Relaxed structures from a DFT study of one Re atom on free-standing pristine monolayer h-BN

They can include metastable forms and reference structures, such as a clean host or a free molecule. Learned potentials proposed many of the starting structures, and made any amorphous part.

A slab (B36N36Re, net moment 1 μB), relaxed in r2SCAN+rVV10:
73
Lattice="14.9964 0 0 -7.4982 12.9873 0 0 0 14" pbc="T T F"
N 6.247 0.73 5.742
N 8.746 0.73 5.741
B 2.502 1.456 5.747
B 4.999 1.453 5.742
B 7.497 1.452 5.739
B 9.995 1.453 5.741
B 12.492 1.456 5.746
N -0.001 2.897 5.716
N 2.499 2.897 5.718
N 4.998 2.895 5.731
N 7.497 2.895 5.741
N 9.996 2.895 5.73
N 12.495 2.897 5.718
B -1.252 3.618 5.708
B 1.249 3.618 5.708
B 3.749 3.618 5.72
B 6.248 3.617 5.741
B 8.746 3.617 5.74
B 11.245 3.618 5.72
N -1.251 5.06 5.695
N 1.248 5.06 5.695
N 3.747 5.059 5.716
N 11.247 5.059 5.716
B -2.501 5.781 5.705
B -0.001 5.781 5.692
B 2.498 5.781 5.705
B 4.997 5.78 5.743
B 9.997 5.78 5.742
N -2.499 7.223 5.71
N -0.001 7.224 5.693
N 2.497 7.223 5.71
B -3.75 7.943 5.743
B -1.251 7.945 5.704
B 1.248 7.945 5.704
B 3.747 7.943 5.743
N -1.251 9.388 5.715
N 1.248 9.388 5.715
B -2.5 10.109 5.742
B -0.001 10.11 5.719
B 2.497 10.109 5.741
N -0.001 11.553 5.73
B -1.251 12.275 5.741
B 1.248 12.275 5.74
N 1.25 0.737 5.77
N 3.748 0.731 5.76
N 11.246 0.731 5.759
N 13.743 0.737 5.77
B -0.001 1.458 5.752
N 6.247 5.059 5.756
N 8.747 5.059 5.756
B 7.497 5.783 5.784
N 4.994 7.22 5.762
N 7.497 7.222 5.842
N 10 7.22 5.762
B 6.243 7.943 5.836
B 8.751 7.943 5.836
N -3.747 9.387 5.76
N 3.744 9.387 5.759
B -5 10.1 5.836
B 4.997 10.1 5.836
N -2.501 11.553 5.757
N 2.498 11.553 5.756
B -6.241 12.288 5.848
B -3.749 12.275 5.788
B 3.746 12.275 5.787
B 6.238 12.288 5.848
N 6.231 9.377 5.908
N 8.763 9.377 5.908
N -5 11.554 5.851
N 4.997 11.554 5.85
N 7.497 11.577 5.961
B 7.497 10.087 6.158
Re 7.501 10.922 8.308

A slab (B36N36Re, net moment 3 μB), relaxed in r2SCAN+rVV10:
73
Lattice="14.9964 0 0 -7.4982 12.9873 0 0 0 14" pbc="T T F"
N 1.24 0.726 5.409
N 3.74 0.726 5.426
N 13.737 0.726 5.426
B 4.99 1.448 5.443
B 12.486 1.448 5.443
B -0.014 1.45 5.416
B 2.494 1.45 5.416
N -0.01 2.891 5.425
N 2.49 2.891 5.425
N 4.989 2.891 5.447
N 12.487 2.891 5.447
B -1.261 3.613 5.442
B 1.24 3.613 5.433
B 3.741 3.613 5.443
N 1.24 5.055 5.448
N 8.738 9.384 5.448
B -5.008 10.104 5.444
B 7.488 10.104 5.445
N -5.009 11.549 5.427
N -2.509 11.549 5.448
N 4.989 11.549 5.449
N 7.488 11.549 5.427
B -6.258 12.266 5.417
B -3.758 12.27 5.435
B 6.238 12.27 5.435
N 6.239 0.726 5.453
N 8.738 0.726 5.461
N 11.237 0.726 5.453
B 7.489 1.448 5.459
B 9.988 1.448 5.459
N 7.489 2.891 5.46
N 9.988 2.891 5.459
B 6.239 3.613 5.457
B 8.738 3.612 5.462
B 11.237 3.613 5.456
N -1.26 5.055 5.452
N 3.74 5.055 5.453
N 6.239 5.055 5.46
N 8.738 5.055 5.462
N 11.237 5.055 5.459
B -2.51 5.777 5.459
B -0.01 5.777 5.454
B 2.49 5.777 5.454
B 4.989 5.777 5.459
B 7.489 5.777 5.462
B 9.988 5.777 5.462
N -2.509 7.22 5.461
N -0.01 7.22 5.46
N 2.49 7.22 5.461
N 4.989 7.22 5.461
N 7.488 7.22 5.461
N 9.988 7.22 5.46
B -3.759 7.941 5.459
B -1.26 7.941 5.461
B 1.24 7.941 5.462
B 3.739 7.941 5.462
B 6.239 7.941 5.46
B 8.738 7.941 5.458
N -3.759 9.384 5.453
N -1.26 9.384 5.461
N 1.24 9.384 5.464
N 3.739 9.384 5.461
N 6.239 9.384 5.454
B -2.509 10.106 5.455
B -0.01 10.106 5.462
B 2.49 10.106 5.463
B 4.989 10.106 5.456
N -0.01 11.549 5.461
N 2.49 11.549 5.461
B -1.259 12.271 5.455
B 1.24 12.271 5.462
B 3.739 12.271 5.455
Re 1.233 0.75 8.591

A slab (B36N36Re, net moment 1 μB), relaxed in r2SCAN+rVV10:
73
Lattice="14.9964 0 0 -7.4982 12.9873 0 0 0 14" pbc="T T F"
N 3.766 0.721 5.713
N 6.264 0.721 5.713
B 2.516 1.441 5.74
B 5.015 1.442 5.717
B 7.513 1.441 5.74
N 5.015 2.886 5.728
B 3.765 3.607 5.739
B 6.264 3.607 5.739
N 3.765 5.05 5.74
N 6.264 5.05 5.74
B 0.02 5.776 5.745
B 2.517 5.772 5.74
B 5.015 5.772 5.738
B 7.513 5.772 5.741
B 10.01 5.776 5.746
N -2.484 7.217 5.715
N 0.017 7.216 5.717
N 2.516 7.214 5.73
N 5.015 7.214 5.74
N 7.514 7.214 5.73
N 10.013 7.216 5.717
B -3.734 7.938 5.707
B -1.233 7.938 5.707
B 1.267 7.937 5.719
B 3.766 7.937 5.74
B 6.264 7.937 5.74
B 8.762 7.937 5.719
N -3.733 9.379 5.694
N -1.234 9.379 5.694
N 1.265 9.378 5.715
N 8.764 9.378 5.715
B -4.983 10.101 5.704
B -2.484 10.101 5.691
B 0.016 10.101 5.704
B 2.515 10.1 5.742
B 7.514 10.1 5.742
N -4.982 11.543 5.709
N -2.484 11.543 5.692
N 0.014 11.543 5.709
B -6.232 12.263 5.742
B -3.733 12.265 5.703
B -1.234 12.265 5.703
B 1.265 12.263 5.742
N 1.269 0.719 5.758
N 8.76 0.719 5.758
B 0.017 1.432 5.835
B 10.013 1.432 5.835
N 0.017 2.886 5.85
N 2.516 2.886 5.755
N 7.514 2.886 5.755
N 10.013 2.886 5.85
B -1.225 3.62 5.847
B 1.267 3.607 5.786
B 8.762 3.607 5.786
B 11.254 3.62 5.848
N -1.232 5.057 5.769
N 1.266 5.051 5.758
N 8.763 5.051 5.758
N 11.261 5.057 5.769
B -2.483 5.777 5.751
N 3.765 9.378 5.755
N 6.265 9.378 5.755
B 5.015 10.102 5.783
N 2.512 11.54 5.761
N 5.015 11.541 5.842
N 7.517 11.54 5.761
B 3.76 12.263 5.836
B 6.269 12.263 5.836
N 11.247 0.709 5.908
N 13.779 0.709 5.908
N 12.513 2.909 5.961
B 12.513 1.42 6.159
Re 12.516 2.256 8.309

A slab (B36N36Re, net moment 3 μB), relaxed in r2SCAN+rVV10:
73
Lattice="14.9964 0 0 -7.4982 12.9873 0 0 0 14" pbc="T T F"
N 9.974 7.24 5.741
N -2.506 7.265 5.736
B -3.764 7.967 5.734
N 11.216 5.102 5.836
B -2.525 5.834 5.828
B 9.96 5.803 5.809
N -3.748 9.404 5.801
N 8.716 5.066 5.921
B 8.722 7.944 5.873
B -1.248 7.979 5.864
N -1.239 9.42 5.911
B -2.497 10.131 5.906
N -1.279 5.147 6.015
B 7.462 5.779 6.004
N 7.47 7.221 5.979
N 0.002 7.263 5.994
N 8.739 9.377 5.967
B -4.999 10.094 5.958
N 9.978 2.918 6.127
B 8.717 3.627 6.052
B 11.195 3.689 6.087
B -0.011 5.828 6.12
B 1.251 7.977 6.124
B 0.011 10.137 6.075
N -2.493 11.569 6.05
B -1.24 12.29 6.136
N 6.241 0.743 6.212
B 7.494 1.463 6.205
N 7.469 2.904 6.153
B 6.207 3.616 6.216
N 6.214 5.056 6.154
B 4.962 5.769 6.239
N 2.485 7.236 6.217
N 4.975 7.214 6.215
B 6.225 7.935 6.154
N 1.262 9.421 6.161
N -4.977 11.511 6.186
N 0.02 11.578 6.153
B -3.745 12.27 6.211
N 8.758 0.751 6.26
B 4.981 1.452 6.316
B 10.01 1.474 6.309
B 2.47 5.79 6.309
B 3.738 7.954 6.256
N 3.751 9.399 6.344
N 6.241 9.368 6.305
B 2.512 10.137 6.324
B 7.509 10.06 6.287
B 1.276 12.295 6.285
N 3.736 0.723 6.401
N 4.953 2.894 6.359
N 12.435 3.025 6.39
N 3.708 5.047 6.366
N 1.213 5.081 6.361
N 2.535 11.584 6.423
B 3.686 3.6 6.48
B -1.319 3.794 6.453
B 5.005 10.106 6.489
N 11.267 0.772 6.583
N 2.424 2.874 6.731
B 1.177 3.67 6.746
N 7.553 11.43 6.691
B -6.173 12.129 6.659
B 3.793 12.295 6.657
B 2.501 1.405 6.76
N 5.025 11.523 6.831
B 12.384 1.649 6.87
N 1.409 0.514 7.116
N -0.16 3.199 7.071
B 6.337 12.014 7.27
B 0.273 0.754 7.891
Re -1.155 2.027 8.237
N 14.109 0.029 8.266

A slab (B36N36Re, net moment 3 μB), relaxed in r2SCAN+rVV10:
73
Lattice="14.9964 0 0 -7.4982 12.9873 0 0 0 14" pbc="T T F"
N -0.006 2.983 5.642
B -1.253 3.703 5.765
N -1.269 5.129 5.828
B -0.003 5.825 5.913
N 12.52 2.912 6.043
B 1.244 3.643 5.954
N 1.246 5.089 5.96
B -2.516 5.825 5.971
N -2.514 7.259 6.034
N -0.006 7.259 6.033
B 11.24 3.643 6.14
N 11.241 5.077 6.06
B 2.489 5.804 6.128
B 9.983 5.793 6.114
N 9.986 7.233 6.108
B -3.766 7.969 6.104
B -1.26 7.977 6.077
B 12.462 1.45 6.24
N 10.004 2.904 6.224
B 8.74 3.624 6.235
N 3.724 5.06 6.215
N 8.738 5.065 6.183
B 7.482 5.785 6.218
N 2.49 7.244 6.192
N 7.483 7.226 6.218
B 8.734 7.947 6.178
B 1.243 7.972 6.169
N -3.762 9.407 6.182
N -1.261 9.414 6.192
N 8.739 9.385 6.227
B -2.514 10.131 6.241
N 8.74 0.745 6.349
N 11.245 0.723 6.318
B 7.483 1.463 6.348
B 9.994 1.454 6.286
N 2.441 2.888 6.301
N 7.486 2.905 6.302
B 3.711 3.616 6.295
B 6.227 3.622 6.31
N 6.231 5.062 6.262
B 4.978 5.783 6.254
N 4.982 7.225 6.285
B 6.232 7.948 6.306
B 3.74 7.963 6.294
N 1.241 9.409 6.284
B -5.015 10.116 6.26
B -0.008 10.131 6.277
N -0.008 11.572 6.347
N 6.226 0.746 6.39
B 4.968 1.463 6.42
N 4.968 2.903 6.368
N 3.742 9.402 6.398
N 6.235 9.382 6.419
B 2.494 10.123 6.394
B 7.491 10.091 6.383
N -5.012 11.555 6.401
N -2.516 11.572 6.352
N 2.5 11.565 6.45
B -3.769 12.284 6.437
B -1.262 12.29 6.367
B 1.249 12.286 6.381
N 3.708 0.745 6.513
B 4.993 10.125 6.526
B 3.764 12.27 6.54
B 2.452 1.464 6.594
N 7.504 11.505 6.573
B -6.266 12.227 6.609
N 4.996 11.555 6.753
Re -0.647 1.707 6.934
N 1.222 0.692 6.951
B 6.299 12.15 7.118
N 14.104 0.088 8.181
B 0.393 0.698 8.358

A slab (B36N36Re, net moment 3 μB), relaxed in r2SCAN+rVV10:
73
Lattice="14.9964 0 0 -7.4982 12.9873 0 0 0 14" pbc="T T F"
Re 13.754 0.69 5.409
N 3.76 0.725 8.547
N 6.259 0.725 8.539
N 8.759 0.725 8.547
B 5.01 1.447 8.541
B 7.509 1.447 8.541
N 5.01 2.89 8.54
N 7.509 2.89 8.54
B 3.76 3.612 8.543
B 6.259 3.611 8.538
B 8.758 3.612 8.543
N 1.261 5.054 8.546
N 3.76 5.054 8.54
N 6.259 5.054 8.538
N 8.759 5.054 8.54
N 11.258 5.054 8.546
B -2.489 5.776 8.544
B 0.011 5.776 8.544
B 2.51 5.776 8.541
B 5.01 5.776 8.538
B 7.509 5.776 8.538
B 10.008 5.776 8.54
N -2.489 7.219 8.538
N 0.011 7.219 8.538
N 2.51 7.219 8.539
N 5.01 7.219 8.54
N 7.509 7.219 8.54
N 10.008 7.219 8.539
B -3.738 7.94 8.538
B -1.239 7.94 8.536
B 1.261 7.94 8.538
B 3.76 7.94 8.541
B 6.259 7.94 8.544
B 8.759 7.94 8.541
N -3.739 9.383 8.539
N -1.239 9.383 8.535
N 1.261 9.383 8.539
N 3.76 9.383 8.548
N 8.759 9.383 8.548
B -4.988 10.105 8.545
B -2.489 10.105 8.537
B 0.011 10.105 8.537
B 2.51 10.105 8.545
N -2.489 11.548 8.539
N 0.011 11.548 8.539
B -3.738 12.27 8.545
B -1.239 12.27 8.538
B 1.26 12.27 8.545
N 1.261 0.725 8.574
N 11.258 0.725 8.574
N 13.757 0.725 8.591
B 0.015 1.449 8.583
B 2.512 1.447 8.556
B 10.007 1.447 8.556
B 12.504 1.449 8.583
N 0.011 2.89 8.573
N 2.51 2.89 8.552
N 10.008 2.89 8.552
N 12.507 2.89 8.573
B -1.239 3.612 8.564
B 1.262 3.612 8.556
B 11.257 3.612 8.556
N -1.239 5.054 8.55
N 6.259 9.383 8.554
B 5.009 10.103 8.558
B 7.509 10.103 8.558
N -4.988 11.548 8.552
N 2.51 11.548 8.552
N 5.01 11.548 8.575
N 7.509 11.548 8.575
B -6.237 12.269 8.566
B 3.759 12.269 8.566
B 6.259 12.265 8.584

A slab (B36N36Re, net moment 3 μB), relaxed in r2SCAN+rVV10:
73
Lattice="14.9964 0 0 -7.4982 12.9873 0 0 0 14" pbc="T T F"
N 1.252 0.713 5.45
N 8.75 0.713 5.448
N 11.249 0.712 5.426
N 13.749 0.712 5.427
B 0.003 1.434 5.436
B 9.999 1.434 5.433
B 12.499 1.429 5.417
N 0.002 2.877 5.428
N 9.999 2.877 5.425
N 12.499 2.877 5.409
B -1.244 3.601 5.418
B 1.253 3.599 5.445
B 8.749 3.599 5.442
B 11.245 3.601 5.416
N -1.247 5.042 5.427
N 1.252 5.042 5.448
N 8.75 5.042 5.446
N 11.249 5.042 5.425
B -2.497 5.764 5.434
B 0.003 5.764 5.444
B 9.998 5.764 5.442
N -2.497 7.206 5.448
N 5.001 11.535 5.447
B 3.751 12.255 5.443
B 6.251 12.255 5.444
N 3.751 0.713 5.462
N 6.251 0.713 5.461
B 2.502 1.434 5.456
B 5.001 1.434 5.462
B 7.5 1.434 5.454
N 2.502 2.877 5.454
N 5.001 2.877 5.461
N 7.5 2.877 5.452
B 3.751 3.599 5.46
B 6.25 3.599 5.458
N 3.751 5.042 5.46
N 6.251 5.042 5.459
B 2.502 5.763 5.458
B 5.001 5.763 5.462
B 7.5 5.763 5.456
N 0.002 7.206 5.453
N 2.502 7.206 5.46
N 5.001 7.206 5.462
N 7.5 7.206 5.459
N 10 7.206 5.452
B -3.747 7.928 5.454
B -1.248 7.928 5.455
B 1.252 7.928 5.459
B 3.751 7.928 5.462
B 6.251 7.928 5.461
B 8.75 7.928 5.458
N -3.747 9.371 5.461
N -1.248 9.371 5.461
N 1.252 9.371 5.461
N 3.751 9.371 5.46
N 6.251 9.371 5.46
N 8.75 9.371 5.461
B -4.997 10.092 5.462
B -2.497 10.092 5.463
B 0.002 10.092 5.462
B 2.502 10.092 5.459
B 5.001 10.092 5.457
B 7.5 10.092 5.459
N -4.997 11.535 5.462
N -2.497 11.535 5.464
N 0.002 11.535 5.461
N 2.502 11.535 5.453
N 7.5 11.535 5.454
B -6.246 12.257 5.456
B -3.747 12.257 5.463
B -1.248 12.257 5.462
B 1.252 12.257 5.454
Re 12.48 2.869 8.591

A slab (B36N36Re, net moment 3 μB), relaxed in r2SCAN+rVV10:
73
Lattice="14.9964 0 0 -7.4982 12.9873 0 0 0 14" pbc="T T F"
N 1.224 0.711 5.424
N 3.723 0.712 5.441
N 6.222 0.712 5.449
N 11.221 0.712 5.443
N 13.721 0.711 5.425
B -0.026 1.428 5.416
B 2.474 1.433 5.431
B 4.973 1.433 5.446
B 9.971 1.433 5.446
B 12.47 1.433 5.431
N -0.026 2.876 5.41
N 2.474 2.876 5.425
N 4.973 2.876 5.446
N 9.971 2.876 5.443
N 12.471 2.876 5.422
B -1.28 3.6 5.415
B 1.228 3.6 5.417
B 3.724 3.598 5.441
B 8.721 3.598 5.448
B 11.22 3.598 5.436
N -1.276 5.041 5.423
N 1.224 5.041 5.426
N 3.723 5.041 5.446
N 8.722 5.041 5.449
N 11.221 5.041 5.438
B -2.527 5.763 5.436
B -0.026 5.763 5.432
B 2.474 5.763 5.443
B 9.971 5.762 5.446
N -2.526 7.205 5.443
N -0.026 7.205 5.444
N 9.971 7.205 5.449
B -3.776 7.927 5.448
B -1.276 7.927 5.446
N -3.775 9.37 5.449
N -1.276 9.37 5.45
B -5.025 10.091 5.449
B -2.526 10.091 5.45
N -5.025 11.534 5.445
N -2.526 11.534 5.449
N 7.472 11.534 5.444
B -6.275 12.254 5.439
B -3.775 12.256 5.446
B 6.222 12.254 5.442
N 8.722 0.712 5.45
B 7.472 1.433 5.45
N 7.472 2.876 5.45
B 6.223 3.598 5.451
N 6.222 5.041 5.453
B 4.973 5.762 5.454
B 7.472 5.762 5.453
N 2.473 7.205 5.452
N 4.973 7.205 5.457
N 7.472 7.205 5.455
B 1.224 7.927 5.451
B 3.723 7.927 5.457
B 6.222 7.927 5.457
B 8.722 7.927 5.453
N 1.224 9.37 5.454
N 3.723 9.37 5.458
N 6.222 9.37 5.456
N 8.722 9.37 5.452
B -0.026 10.091 5.453
B 2.473 10.091 5.457
B 4.973 10.091 5.456
B 7.472 10.091 5.452
N -0.026 11.534 5.452
N 2.473 11.534 5.454
N 4.973 11.534 5.451
B -1.276 12.256 5.45
B 1.224 12.256 5.453
B 3.723 12.256 5.45
Re -0.034 2.868 8.59

A slab (B36N36Re, net moment 1 μB), relaxed in r2SCAN+rVV10:
73
Lattice="14.9964 0 0 -7.4982 12.9873 0 0 0 14" pbc="T T F"
N -1.257 5.137 5.333
N 11.242 5.104 5.315
B -2.508 5.84 5.288
B 9.99 5.812 5.33
N -2.498 7.276 5.274
N 0.011 7.275 5.338
N 9.997 7.252 5.326
B -3.75 7.983 5.33
B -1.242 7.993 5.328
B 11.233 3.67 5.435
N 8.748 5.077 5.386
B 0.008 5.836 5.37
B 7.494 5.793 5.429
N 2.506 7.255 5.433
B 1.264 7.989 5.412
B 8.747 7.958 5.43
N -3.742 9.418 5.425
N -1.237 9.432 5.401
N 7.501 2.914 5.526
N 10.008 2.92 5.494
N 12.489 2.971 5.537
B 6.242 3.629 5.531
B 8.748 3.635 5.46
B -1.263 3.728 5.543
N 1.249 5.102 5.462
N 3.74 5.072 5.514
N 6.245 5.07 5.479
B 2.502 5.812 5.462
B 4.993 5.79 5.49
N 4.998 7.233 5.499
N 7.499 7.233 5.452
B 3.757 7.968 5.5
N 1.269 9.431 5.479
B -2.492 10.144 5.459
B 0.017 10.149 5.478
N 6.256 0.756 5.608
N 8.782 0.761 5.618
B 4.993 1.469 5.645
B 7.515 1.474 5.583
B 10.04 1.479 5.619
N 4.988 2.911 5.605
B 3.73 3.627 5.61
B 6.249 7.949 5.551
N 3.762 9.409 5.587
N 8.757 9.391 5.551
B -4.992 10.117 5.567
B 2.522 10.145 5.592
N -2.493 11.583 5.56
N 0.023 11.59 5.552
B -1.237 12.303 5.574
B 1.282 12.306 5.619
N 3.736 0.748 5.727
N 2.471 2.912 5.73
B 1.234 3.669 5.667
N 6.255 9.377 5.727
N -4.991 11.548 5.728
N 2.54 11.59 5.687
B -3.75 12.291 5.673
N 11.321 0.768 5.765
B 2.472 1.462 5.845
B 12.536 1.554 5.785
N -0.044 3.037 5.82
B 5.007 10.107 5.785
B 7.516 10.078 5.798
B 3.8 12.292 5.873
B -6.234 12.221 6.011
N 1.268 0.679 6.086
N 5.007 11.523 6.078
N 7.535 11.463 6.172
Re -0.448 1.355 6.732
B 6.255 11.994 6.672
N 6.269 12.745 7.904
B 14.125 0.736 8.726
